Relaxed structures: Fm-3m PbSe(111) on P63/mmc MoSe2(0001)

4 cells of PbSe(111) on 7 of MoSe2(0001), with [1-10] along [5-4-10]; the film is strained by +0.8% and +0.8% in the plane and −1.0% along its normal. The learned potential PET-MAD placed the film on the substrate, for up to three pairs of terminations. DFT then relaxed up to 6 Å on each side of the interface, with the rest of the substrate held and the rest of the film rigid, and the same atoms of each slab alone.

The strained slab of Fm-3m PbSe(111) alone (28 Pb and 28 Se atoms), relaxed in r2SCAN+rVV10:
56
Lattice="-1.655 8.5995 0 -6.6199 -5.733 0 0 0 38.4" pbc="T T F"
Pb -4.566 -3.14 7.244
Pb -5.394 1.16 7.247
Se -3.69 -0.743 8.567
Se -4.517 3.558 8.567
Se -6.857 -3.592 8.68
Se -7.686 0.708 8.68
Pb -6.165 -1.22 10.338
Pb -6.992 3.078 10.337
Pb -2.806 1.66 10.489
Pb -3.634 5.959 10.49
Se -1.172 -0.258 12.146
Se -2 4.042 12.147
Se -4.377 -3.112 12.195
Se -5.205 1.188 12.197
Pb -6.918 -3.597 13.933
Pb -3.608 -0.731 13.933
Pb -7.746 0.702 13.933
Pb -4.436 3.569 13.933
Se -6.091 -1.209 15.69
Se -2.781 1.658 15.69
Se -6.918 3.091 15.69
Se -3.608 5.958 15.69
Pb -4.436 -3.12 17.447
Pb -1.126 -0.253 17.447
Pb -5.263 1.18 17.447
Pb -1.953 4.047 17.447
Se -6.918 -3.597 19.204
Se -3.608 -0.731 19.204
Se -7.746 0.702 19.204
Se -4.436 3.569 19.204
Pb -6.091 -1.209 20.961
Pb -2.781 1.658 20.961
Pb -6.918 3.091 20.961
Pb -3.608 5.958 20.961
Se -4.436 -3.12 22.718
Se -1.126 -0.253 22.718
Se -5.263 1.18 22.718
Se -1.953 4.047 22.718
Pb -6.918 -3.597 24.474
Pb -3.608 -0.731 24.474
Pb -7.746 0.702 24.474
Pb -4.436 3.569 24.474
Se -6.157 -1.222 26.196
Se -6.984 3.078 26.196
Se -2.71 1.67 26.27
Se -3.538 5.97 26.27
Pb -1.108 -0.25 27.946
Pb -1.935 4.05 27.946
Pb -4.377 -3.106 28.058
Pb -5.204 1.193 28.058
Se -3.692 -0.745 29.716
Se -4.519 3.555 29.716
Se -6.785 -3.571 29.862
Se -7.613 0.729 29.862
Pb -5.947 -1.178 31.224
Pb -6.775 3.121 31.224
